Relaxed structures from a DFT study of interstitial C at the coincidence interface of Pnma NiSi(010) with Ta-terminated WC-type TaN(0001)

They can include metastable forms and reference structures, such as a clean host or a free molecule. Learned potentials proposed many of the starting structures, and made any amorphous part.

A periodic cell (1 C, 48 Ni and 48 Si atoms), relaxed in r2SCAN:
97
Lattice="10.2221 0 0 0 10.034 0 0 0 11.1379" pbc="T T T"
Ni 7.267 2.498 0.527
Ni 2.154 5.857 0.53
Ni 7.285 5.856 0.526
Ni 7.268 9.216 0.526
Ni 2.165 2.515 0.554
Ni 2.165 9.2 0.553
Ni 4.693 2.518 1.236
Ni 9.826 2.513 1.203
Ni 4.747 5.856 1.212
Ni 9.811 5.857 1.21
Ni 4.693 9.194 1.234
Ni 9.827 9.199 1.202
Si 8.204 0.84 1.787
Si 3.122 4.208 1.803
Si 8.227 4.165 1.792
Si 3.122 7.505 1.803
Si 8.227 7.55 1.791
Si 3.093 0.841 1.87
Si 6.395 2.524 2.729
Si 1.284 2.559 2.707
Si 1.265 5.857 2.701
Si 6.479 5.856 2.705
Si 1.286 9.155 2.707
Si 6.394 9.19 2.728
Ni 4.86 0.84 3.296
Ni 9.856 0.839 3.305
Ni 9.907 4.17 3.322
Ni 4.842 4.295 3.279
Ni 4.843 7.42 3.28
Ni 9.906 7.547 3.322
C 1.678 0.841 3.45
Ni 7.361 0.84 3.994
Ni 2.219 4.224 3.99
Ni 7.384 4.183 3.997
Ni 2.22 7.489 3.99
Ni 7.383 7.531 3.997
Si 8.957 2.502 4.59
Si 3.9 2.78 4.585
Si 3.846 5.857 4.636
Si 8.969 5.858 4.586
Si 3.901 8.934 4.586
Si 8.957 9.212 4.591
Ni 3.03 0.841 4.944
Si 0.781 0.84 5.426
Si 5.638 0.839 5.472
Si 0.536 4.19 5.528
Si 5.722 4.195 5.534
Si 0.537 7.525 5.528
Si 5.723 7.519 5.536
Ni 7.275 2.483 6.096
Ni 2.155 5.856 6.125
Ni 7.297 5.857 6.119
Ni 7.275 9.23 6.096
Ni 2.159 2.699 6.198
Ni 2.16 9.016 6.198
Ni 9.861 2.448 6.75
Ni 4.708 2.499 6.771
Ni 4.758 5.856 6.813
Ni 9.812 5.857 6.794
Ni 4.708 9.213 6.772
Ni 9.861 9.265 6.75
Si 3.061 0.84 7.366
Si 8.231 0.84 7.391
Si 8.245 4.148 7.361
Si 8.246 7.566 7.361
Si 3.137 4.254 7.456
Si 3.138 7.459 7.454
Si 1.299 2.543 8.326
Si 6.392 2.501 8.291
Si 1.262 5.856 8.334
Si 6.434 5.856 8.322
Si 1.298 9.17 8.325
Si 6.392 9.212 8.29
Ni 4.776 0.84 8.87
Ni 9.93 0.842 8.885
Ni 4.823 4.191 8.918
Ni 9.901 4.169 8.894
Ni 4.823 7.522 8.917
Ni 9.902 7.544 8.894
Ni 2.242 0.839 9.568
Ni 7.345 0.839 9.571
Ni 2.246 4.2 9.617
Ni 7.359 4.164 9.566
Ni 2.246 7.513 9.616
Ni 7.359 7.551 9.565
Si 8.947 5.857 10.139
Si 3.844 2.514 10.169
Si 8.954 2.499 10.153
Si 3.863 5.857 10.185
Si 3.843 9.199 10.168
Si 8.955 9.215 10.152
Si 0.568 0.841 11.088
Si 5.651 0.84 11.085
Si 0.545 4.19 11.086
Si 5.685 4.171 11.099
Si 0.546 7.524 11.085
Si 5.685 7.541 11.098

A periodic cell (1 C, 48 Ni and 48 Si atoms), relaxed in r2SCAN:
97
Lattice="10.2221 0 0 0 10.034 0 0 0 11.1379" pbc="T T T"
Si 1.029 7.403 0.388
Si 6.103 0.831 0.521
Si 0.998 4.211 0.509
Si 6.074 4.178 0.53
Si 6.081 7.508 0.52
Si 1.018 0.791 0.578
Ni 2.614 2.537 1.125
Ni 7.687 2.548 1.119
Ni 2.612 5.84 1.11
Ni 7.688 5.822 1.117
Ni 7.662 9.138 1.087
Ni 2.605 9.154 1.097
Ni 0.002 8.855 1.612
Ni 5.145 2.492 1.795
Ni 0.062 2.605 1.788
Ni 0.037 5.873 1.793
Ni 5.142 5.857 1.803
Ni 5.135 9.2 1.787
C 0.056 0.656 2.205
Si 3.508 0.813 2.376
Si 8.479 0.82 2.369
Si 3.568 4.198 2.391
Si 8.673 4.197 2.405
Si 3.533 7.528 2.388
Si 8.608 7.475 2.407
Si 6.817 2.536 3.327
Si 1.799 2.587 3.334
Si 1.718 5.885 3.319
Si 6.812 5.864 3.326
Si 6.821 9.186 3.306
Si 1.534 9.291 3.251
Ni 5.214 0.837 3.892
Ni 0.123 4.177 3.935
Ni 5.226 4.194 3.914
Ni 0.111 7.532 3.912
Ni 5.214 7.55 3.901
Ni 0.146 1.067 4.056
Ni 2.666 0.821 4.581
Ni 7.786 0.839 4.572
Ni 2.695 4.238 4.603
Ni 7.764 4.201 4.597
Ni 7.785 7.542 4.592
Ni 2.649 7.593 4.569
Si 4.257 2.509 5.165
Si 4.271 5.896 5.164
Si 9.383 5.852 5.178
Si 4.267 9.214 5.179
Si 9.411 9.245 5.163
Si 9.365 2.599 5.288
Si 6.096 0.842 6.083
Si 1.012 4.199 6.125
Si 6.083 4.182 6.11
Si 0.974 7.536 6.091
Si 6.099 7.547 6.102
Si 0.998 0.885 6.169
Ni 2.602 2.519 6.705
Ni 7.674 2.513 6.717
Ni 2.596 5.882 6.676
Ni 7.688 5.859 6.676
Ni 2.579 9.209 6.689
Ni 7.717 9.225 6.685
Ni 0.036 2.547 7.441
Ni 5.144 2.497 7.368
Ni 0.032 5.857 7.358
Ni 5.14 5.863 7.355
Ni 0.035 9.204 7.373
Ni 5.151 9.222 7.367
Si 3.554 4.193 7.946
Si 3.56 7.542 7.931
Si 8.637 7.525 7.927
Si 3.538 0.838 7.968
Si 8.671 0.849 7.979
Si 8.641 4.202 7.965
Si 1.738 2.515 8.907
Si 6.822 2.5 8.901
Si 1.732 5.84 8.851
Si 6.811 5.842 8.864
Si 1.716 9.19 8.887
Si 6.839 9.205 8.884
Ni 0.117 7.474 9.389
Ni 0.114 0.847 9.534
Ni 5.232 0.833 9.473
Ni 0.117 4.189 9.463
Ni 5.226 4.173 9.467
Ni 5.232 7.532 9.455
Ni 2.687 4.192 10.145
Ni 2.716 7.502 10.108
Ni 7.756 7.492 10.126
Ni 2.66 0.828 10.162
Ni 7.804 0.836 10.174
Ni 7.765 4.184 10.153
Si 9.353 9.121 10.646
Si 4.276 2.502 10.736
Si 9.38 2.545 10.742
Si 9.366 5.839 10.721
Si 4.295 5.851 10.732
Si 4.281 9.195 10.729

A periodic cell (1 C, 48 Ni and 48 Si atoms), relaxed in r2SCAN:
97
Lattice="10.2221 0 0 0 10.034 0 0 0 11.1379" pbc="T T T"
Si 5.959 0.854 0.52
Si 0.843 7.536 0.541
Si 0.858 0.806 0.564
Si 5.971 4.184 0.56
Si 0.834 4.31 0.639
Si 5.98 7.556 0.569
Ni 2.414 2.547 1.044
Ni 7.576 2.515 1.123
Ni 2.462 9.169 1.14
Ni 7.562 9.233 1.134
Ni 2.476 5.916 1.169
Ni 7.543 5.873 1.17
Ni 4.99 2.512 1.802
Ni 10.123 2.519 1.797
Ni 5.029 5.866 1.839
Ni 5.015 9.23 1.814
Ni 10.112 9.197 1.815
Ni 10.087 5.926 1.872
Si 3.39 0.851 2.372
Si 8.513 0.855 2.406
Si 3.406 4.199 2.388
Si 8.517 4.185 2.407
Si 3.43 7.546 2.434
Si 8.489 7.562 2.421
Si 1.575 2.522 3.316
Si 6.689 2.514 3.309
Si 1.579 5.879 3.338
Si 1.584 9.189 3.329
Si 6.688 9.225 3.342
Si 6.698 5.848 3.366
Ni 10.2 0.836 3.894
Ni 5.081 0.859 3.905
Ni 5.091 4.175 3.909
Ni 10.197 4.182 3.922
Ni 5.107 7.535 3.927
Ni 10.188 7.546 3.921
Ni 2.539 0.844 4.573
Ni 7.646 0.867 4.605
Ni 2.531 4.199 4.576
Ni 7.65 4.154 4.609
Ni 2.546 7.521 4.6
Ni 7.637 7.539 4.608
Si 4.135 2.52 5.181
Si 9.283 2.498 5.216
Si 4.155 5.851 5.181
Si 9.233 5.856 5.171
Si 4.14 9.206 5.166
Si 9.227 9.206 5.173
Si 0.861 0.773 6.058
Si 5.958 0.856 6.105
Si 0.845 4.19 6.109
Si 5.958 4.162 6.115
Si 0.845 7.503 6.085
Si 5.964 7.532 6.127
Ni 7.584 2.508 6.71
Ni 2.47 2.599 6.667
Ni 7.564 5.84 6.699
Ni 2.46 5.852 6.676
Ni 2.465 9.13 6.67
Ni 7.555 9.217 6.696
Ni 0.039 2.422 7.42
Ni 4.977 2.5 7.393
Ni 5.028 5.839 7.382
Ni 10.097 5.859 7.365
Ni 4.999 9.216 7.371
Ni 10.116 9.153 7.358
Si 3.348 0.822 7.913
Si 8.522 0.83 7.968
Si 3.401 4.217 8.004
Si 8.54 4.169 7.967
Si 3.446 7.499 7.96
Si 8.485 7.532 7.961
C 1.722 1.761 8.336
Si 1.567 5.889 8.837
Si 6.692 2.517 8.883
Si 6.703 5.854 8.901
Si 1.59 9.079 8.859
Si 6.684 9.229 8.889
Ni 0.039 0.76 9.428
Ni 5.05 0.854 9.463
Ni 5.094 4.192 9.497
Ni 10.149 4.325 9.535
Ni 5.117 7.549 9.481
Ni 10.171 7.517 9.482
Si 1.4 2.676 9.836
Ni 2.55 0.698 10.17
Ni 7.656 0.858 10.155
Ni 7.639 4.186 10.171
Ni 2.58 4.442 10.244
Ni 2.549 7.476 10.173
Ni 7.634 7.553 10.165
Si 4.155 2.525 10.744
Si 9.243 2.522 10.725
Si 4.226 5.919 10.806
Si 9.202 5.911 10.818
Si 4.156 9.183 10.76
Si 9.242 9.206 10.752

A periodic cell (48 Ni and 48 Si atoms), relaxed in r2SCAN:
96
Lattice="10.2221 0 0 0 10.034 0 0 0 11.1379" pbc="T T T"
Si 0.852 0.847 0.553
Si 5.963 0.847 0.553
Si 0.852 4.191 0.553
Si 5.963 4.191 0.554
Si 0.852 7.536 0.554
Si 5.963 7.536 0.554
Ni 2.454 2.519 1.141
Ni 7.565 2.519 1.141
Ni 2.454 5.864 1.142
Ni 7.565 5.864 1.142
Ni 2.454 9.209 1.141
Ni 7.565 9.209 1.142
Ni 5.01 2.519 1.822
Ni 10.121 2.519 1.822
Ni 5.01 5.863 1.822
Ni 10.121 5.863 1.822
Ni 5.01 9.208 1.822
Ni 10.121 9.208 1.822
Si 3.407 0.847 2.41
Si 8.518 0.847 2.41
Si 3.407 4.192 2.41
Si 8.518 4.192 2.41
Si 3.407 7.536 2.41
Si 8.518 7.536 2.41
Si 1.58 2.519 3.338
Si 6.691 2.519 3.338
Si 1.58 5.864 3.338
Si 6.691 5.864 3.338
Si 1.58 9.208 3.338
Si 6.691 9.208 3.338
Ni 5.088 0.847 3.926
Ni 10.199 0.847 3.926
Ni 5.088 4.192 3.926
Ni 10.199 4.192 3.926
Ni 5.088 7.537 3.926
Ni 10.199 7.537 3.926
Ni 2.533 0.847 4.607
Ni 7.644 0.847 4.607
Ni 2.533 4.191 4.607
Ni 7.644 4.191 4.607
Ni 2.533 7.536 4.607
Ni 7.644 7.536 4.607
Si 4.135 2.519 5.195
Si 9.247 2.519 5.195
Si 4.136 5.864 5.195
Si 9.246 5.864 5.195
Si 4.136 9.209 5.195
Si 9.246 9.209 5.195
Si 0.852 0.847 6.122
Si 5.963 0.847 6.122
Si 0.852 4.191 6.122
Si 5.963 4.191 6.122
Si 0.852 7.536 6.122
Si 5.963 7.536 6.122
Ni 2.454 2.519 6.711
Ni 7.565 2.519 6.711
Ni 2.454 5.864 6.71
Ni 7.565 5.864 6.71
Ni 2.454 9.209 6.71
Ni 7.565 9.209 6.71
Ni 5.01 2.519 7.391
Ni 10.121 2.519 7.391
Ni 5.01 5.863 7.391
Ni 10.121 5.863 7.391
Ni 5.01 9.208 7.391
Ni 10.121 9.208 7.391
Si 3.407 0.847 7.979
Si 8.518 0.847 7.979
Si 3.407 4.192 7.979
Si 8.518 4.192 7.979
Si 3.407 7.536 7.979
Si 8.518 7.536 7.979
Si 1.58 2.519 8.908
Si 6.691 2.519 8.907
Si 1.58 5.864 8.907
Si 6.691 5.864 8.907
Si 1.58 9.208 8.907
Si 6.691 9.208 8.907
Ni 5.088 0.847 9.495
Ni 10.199 0.847 9.495
Ni 5.088 4.192 9.495
Ni 10.199 4.192 9.495
Ni 5.088 7.537 9.495
Ni 10.199 7.537 9.495
Ni 2.533 0.846 10.176
Ni 7.644 0.847 10.176
Ni 2.533 4.191 10.176
Ni 7.644 4.191 10.176
Ni 2.533 7.536 10.176
Ni 7.644 7.536 10.176
Si 4.135 2.519 10.764
Si 9.246 2.519 10.763
Si 4.136 5.864 10.764
Si 9.246 5.864 10.764
Si 4.136 9.209 10.764
Si 9.246 9.208 10.764

A periodic cell (1 C, 48 Ni and 48 Si atoms), relaxed in r2SCAN:
97
Lattice="10.2221 0 0 0 10.034 0 0 0 11.1379" pbc="T T T"
Si 0.829 0.838 0.43
Si 6.008 0.836 0.374
Si 0.932 4.173 0.469
Si 6.021 4.181 0.458
Si 0.934 7.536 0.469
Si 6.022 7.526 0.459
C 3.832 0.844 0.742
Ni 7.611 2.488 1.038
Ni 2.516 5.854 1.046
Ni 7.63 5.854 1.044
Ni 7.613 9.22 1.038
Ni 2.521 2.5 1.058
Ni 2.523 9.211 1.056
Ni 5.08 2.5 1.717
Ni 10.178 2.506 1.73
Ni 5.07 5.853 1.731
Ni 10.187 5.854 1.724
Ni 5.082 9.204 1.717
Ni 10.178 9.201 1.729
Si 8.579 0.837 2.322
Si 3.474 4.183 2.317
Si 8.574 4.175 2.303
Si 3.474 7.525 2.316
Si 8.573 7.533 2.303
Si 3.4 0.836 2.549
Si 6.761 2.501 3.237
Si 1.651 5.854 3.237
Si 6.754 5.854 3.237
Si 6.761 9.206 3.237
Si 1.619 2.524 3.272
Si 1.619 9.183 3.27
Ni 0.03 0.837 3.844
Ni 0.037 4.19 3.825
Ni 5.152 4.177 3.829
Ni 0.037 7.519 3.825
Ni 5.152 7.531 3.829
Ni 5.174 0.839 3.874
Ni 7.715 0.837 4.518
Ni 2.6 4.186 4.516
Ni 7.709 4.18 4.501
Ni 2.6 7.52 4.516
Ni 7.709 7.527 4.502
Ni 2.566 0.835 4.593
Si 4.212 2.52 5.132
Si 9.313 2.519 5.099
Si 4.203 5.854 5.093
Si 9.314 5.854 5.098
Si 4.212 9.187 5.131
Si 9.313 9.188 5.1
Si 0.918 4.186 6.026
Si 6.036 4.188 6.019
Si 0.917 7.522 6.026
Si 6.036 7.519 6.018
Si 0.881 0.837 6.059
Si 6.038 0.837 6.057
Ni 2.518 2.513 6.629
Ni 7.638 2.52 6.609
Ni 2.521 5.855 6.612
Ni 7.638 5.854 6.607
Ni 2.517 9.195 6.628
Ni 7.638 9.19 6.609
Ni 5.089 2.534 7.299
Ni 10.186 2.523 7.302
Ni 5.083 5.853 7.277
Ni 10.195 5.853 7.299
Ni 5.089 9.171 7.299
Ni 10.186 9.185 7.303
Si 3.49 0.837 7.867
Si 8.59 0.838 7.863
Si 3.476 4.192 7.88
Si 8.595 4.191 7.883
Si 3.476 7.516 7.881
Si 8.595 7.517 7.883
Si 1.648 2.509 8.817
Si 6.781 2.531 8.794
Si 1.659 5.854 8.817
Si 6.775 5.853 8.795
Si 1.649 9.198 8.816
Si 6.78 9.176 8.794
Ni 5.216 0.837 9.304
Ni 0.043 0.839 9.387
Ni 0.05 4.188 9.406
Ni 5.17 4.223 9.382
Ni 0.05 7.522 9.406
Ni 5.171 7.484 9.381
Ni 2.608 0.834 10.119
Ni 7.729 0.837 10.052
Ni 2.61 4.17 10.081
Ni 7.71 4.185 10.082
Ni 2.61 7.536 10.08
Ni 7.71 7.521 10.083
Si 4.231 2.512 10.59
Si 4.234 9.194 10.591
Si 9.305 2.521 10.664
Si 4.197 5.854 10.677
Si 9.315 5.854 10.674
Si 9.303 9.188 10.662

A periodic cell (1 C, 57 N, 72 Ni, 72 Si and 76 Ta atoms), relaxed in r2SCAN with the first 58 atoms held:
278
Lattice="5.1101 5.5699 0 -15.3303 11.1397 0 -0.7997 1.3897 23.2833" pbc="T T T"
Ni -5.706 10.782 0.133
Si 3.203 4.311 0.188
Ni 1.537 6.147 0.25
Si -11.714 9.911 0.244
Ni -13.407 11.469 0.21
Si -9.02 13.521 0.212
Ni -1.057 0.913 0.331
Si 0.641 2.353 0.281
Si -1.726 4.547 0.31
Si -9.802 7.371 0.289
Si -7.123 8.72 0.261
Ni -8.191 11.133 0.304
Ni -10.764 12.067 0.304
Ni -5.947 6.6 0.428
Ni -0.877 6.773 0.406
Si -4.217 8.342 0.368
Si -1.801 9.191 0.352
Ni -3.2 11.145 0.428
Ni -3.438 6.082 0.469
Si 0.846 8.458 0.471
N -1.903 2.437 19.924
N 2.139 5.364 19.903
N 0.242 7.666 19.917
N -12.416 11.509 19.925
N -9.488 11.824 19.906
N -6.497 12.125 19.926
N -14.309 13.854 19.919
N -11.359 14.149 19.904
N -8.415 14.457 19.9
N -10.294 16.795 19.917
N -3.801 4.75 19.964
N -0.84 5.051 19.951
N -5.695 7.109 19.98
N -2.747 7.384 19.996
N -10.554 9.184 19.959
N -7.588 9.476 19.951
N -4.634 9.766 19.971
N -1.7 10.045 20.001
N -3.565 12.411 19.983
Ta 1.862 7.042 21.324
Ta -7.904 11.197 21.326
Ta -9.766 13.466 21.331
Ta -0.34 1.745 21.382
Ta 0.819 4.392 21.363
Ta -4.139 6.348 21.449
Ta -1.116 6.737 21.421
Ta -5.986 8.781 21.414
Ta -0.087 9.301 21.376
Ta -4.951 11.445 21.409
Ta -12.706 13.131 21.354
Ta -6.839 13.784 21.362
Ta -11.604 15.769 21.408
Ta -8.736 16.132 21.385
Ta -2.147 4.115 21.474
Ta -7.13 6.185 21.466
Ta -8.928 8.512 21.467
Ta -3.072 9.076 21.471
Ta -10.824 10.837 21.452
Ni -10.797 14.228 1.742
Si -9.953 16.378 1.748
Si -7.13 12.467 1.808
Si -12.504 12.724 1.818
Ni 1.777 3.729 1.891
Si 0.143 5.355 1.936
Si 2.619 7.232 1.947
Si -9.84 10.757 1.919
Ni -8.214 14.833 1.855
Ni -0.774 3.159 1.95
Ni -10.759 8.625 1.97
Ni -3.247 3.913 2.138
Si -4.974 5.398 2.11
Si -7.444 6.968 2.127
Ni -5.742 8.618 2.127
Si -2.352 7.166 2.157
Ni -0.649 8.716 2.226
Ni -8.211 9.218 2.199
Si -4.833 10.803 2.184
Ni -3.178 9.315 2.261
Ni -0.755 0.957 3.442
Si 3.49 4.333 3.441
Si 0.934 2.455 3.543
Ni -13.489 11.414 3.496
Ni -10.899 12.114 3.479
Si -9.209 13.61 3.494
Ni 1.803 5.891 3.616
Si -11.78 9.919 3.559
Ni -8.338 11.426 3.627
Si -1.595 4.432 3.703
Si -9.274 7.997 3.731
Ni -3.308 5.905 3.815
Ni -0.728 6.594 3.756
Si 0.958 8.113 3.791
Si -6.677 9.871 3.804
Ni -5.835 12.08 3.759
Ni -5.856 6.557 3.891
Si -4.199 8.078 3.865
Si -1.58 9.952 3.876
Ni -3.294 11.405 3.865
Si -12.523 12.702 5.143
Ni -10.853 14.226 5.137
Si -9.998 16.407 5.123
Ni -0.598 3.109 5.245
Ni 1.946 3.751 5.201
Si 2.841 7.169 5.226
Si -10.009 10.85 5.217
Ni -8.309 14.9 5.199
Si 0.286 5.289 5.328
Ni -10.89 8.656 5.313
Si -7.468 12.723 5.298
Ni -3.155 3.799 5.429
Ni -8.341 9.315 5.367
Si -4.864 5.298 5.532
Si -7.459 7.137 5.52
Si -2.31 7.173 5.46
Ni -0.617 8.686 5.509
Ni -3.206 9.329 5.525
Si -4.922 10.822 5.482
Ni -5.773 8.65 5.565
Ni -0.674 0.983 6.81
Ni -13.498 11.449 6.814
Si 0.982 2.515 6.905
Ni 1.943 5.884 6.907
Si -11.819 9.935 6.939
Ni -8.481 11.464 6.928
Ni -10.979 12.137 6.868
Si -9.307 13.673 6.871
Si -11.776 15.439 6.869
Si -1.461 4.418 6.984
Ni -0.606 6.59 7.031
Si -9.377 8.042 7.031
Ni -3.213 5.878 7.137
Si 1.086 8.081 7.101
Si -6.83 9.94 7.139
Ni -3.33 11.405 7.145
Ni -5.944 12.131 7.075
Ni -5.838 6.549 7.22
Si -4.142 8.073 7.231
Si -1.597 9.928 7.221
Si -10.005 16.459 8.444
Ni 2.016 3.71 8.547
Ni -8.325 14.961 8.528
Ni -0.475 3.231 8.62
Si 3.026 7.063 8.581
Ni -8.462 9.276 8.634
Si -10.046 10.944 8.593
Si -12.542 12.648 8.551
Si -7.638 12.757 8.622
Ni -10.83 14.214 8.589
Ni -2.989 3.784 8.676
Si 0.516 5.398 8.678
Si -2.142 7.153 8.686
Ni -11.021 8.693 8.742
Si -7.58 7.176 8.796
Ni -5.849 8.677 8.774
Ni -0.433 8.674 8.797
Si -4.979 10.929 8.763
Si -4.783 5.321 8.885
Ni -3.224 9.356 8.891
Ni -13.647 11.493 10.18
Ni 2.257 5.605 10.399
Ni -2.968 5.793 10.373
Ni -5.983 6.712 10.416
Ni -11.103 12.16 10.358
Si 0.85 2.602 10.468
Si -0.956 4.582 10.518
Si -9.876 7.733 10.527
Si -12.047 9.946 10.513
Ni -6.507 11.94 10.524
Si -12.076 14.572 10.489
Si -9.48 14.725 10.486
Ni -1.732 2.421 10.622
Si 4.492 5.972 10.591
Ni 0.058 6.648 10.557
Si -4.184 7.953 10.577
Si 1.197 8.601 10.592
Si -7.318 9.67 10.599
Si -1.579 10.154 10.561
Ni -3.309 11.617 10.571
Si -8.807 12.198 10.641
Ni -1.946 7.998 10.743
Ni -9.7 9.984 10.674
Ni -5.052 9.96 10.757
C -3.954 4.668 11.513
Ta -12.731 13.166 12.63
Ta 0.731 4.388 12.656
Ta 1.818 6.956 12.708
Ta -13.789 10.512 12.69
Ta -9.751 13.471 12.732
Ta -6.724 13.792 12.67
Ta -11.644 15.816 12.735
Ta -0.333 1.741 12.786
Ta -2.295 4.054 12.751
Ta -7.058 6.125 12.796
Ta -4.152 6.359 12.761
Ta -1.197 6.641 12.767
Ta -8.825 8.498 12.764
Ta -5.968 8.742 12.768
Ta -3.088 9.143 12.754
Ta -0.182 9.305 12.802
Ta -10.802 10.898 12.765
Ta -7.844 11.145 12.777
Ta -4.918 11.471 12.775
N -1.943 2.398 14.199
N 1.024 2.719 14.178
N -0.883 5.035 14.206
N 2.094 5.339 14.172
N -8.649 6.823 14.238
N -2.774 7.394 14.208
N 0.186 7.657 14.207
N -10.514 9.177 14.177
N -7.544 9.466 14.234
N -4.648 9.765 14.222
N -12.424 11.503 14.16
N -9.442 11.811 14.213
N -6.487 12.119 14.205
N -11.364 14.141 14.161
N -8.364 14.448 14.165
N -10.268 16.78 14.188
N -3.868 4.743 14.256
N -5.701 7.1 14.252
N -1.693 10.037 14.251
Ta -0.33 1.733 15.619
Ta -2.225 4.066 15.636
Ta 0.74 4.367 15.596
Ta -1.157 6.704 15.636
Ta 1.812 7.003 15.608
Ta -8.927 8.489 15.643
Ta -10.812 10.832 15.62
Ta -7.847 11.132 15.636
Ta -12.702 13.17 15.587
Ta -9.737 13.471 15.607
Ta -6.771 13.772 15.603
Ta -11.627 15.803 15.605
Ta -8.662 16.106 15.6
Ta -7.059 6.134 15.672
Ta -4.107 6.418 15.66
Ta -5.976 8.774 15.659
Ta -3.033 9.057 15.656
Ta -0.081 9.341 15.664
Ta -4.896 11.421 15.652
N 2.094 5.346 17.044
N -12.426 11.513 17.046
N -14.307 13.857 17.045
N -11.354 14.149 17.038
N -8.389 14.452 17.043
N -10.273 16.784 17.049
N -1.94 2.418 17.062
N -3.829 4.757 17.097
N -0.867 5.05 17.072
N -5.708 7.109 17.111
N -2.757 7.398 17.103
N 0.205 7.685 17.078
N -10.543 9.175 17.067
N -7.584 9.465 17.087
N -4.628 9.754 17.101
N -1.681 10.038 17.113
N -9.468 11.81 17.058
N -6.505 12.113 17.07
N -3.55 12.4 17.102
Ta -0.327 1.742 18.495
Ta -2.208 4.08 18.532
Ta 0.753 4.375 18.496
Ta -1.138 6.712 18.53
Ta 1.83 7.012 18.489
Ta -8.935 8.494 18.54
Ta -5.979 8.776 18.544
Ta -0.062 9.35 18.534
Ta -10.822 10.832 18.515
Ta -7.861 11.13 18.502
Ta -4.901 11.422 18.535
Ta -12.703 13.174 18.483
Ta -9.748 13.474 18.479
Ta -6.784 13.774 18.503
Ta -11.625 15.812 18.491
Ta -8.667 16.109 18.493
Ta -7.057 6.136 18.563
Ta -4.096 6.42 18.555
Ta -3.022 9.061 18.561
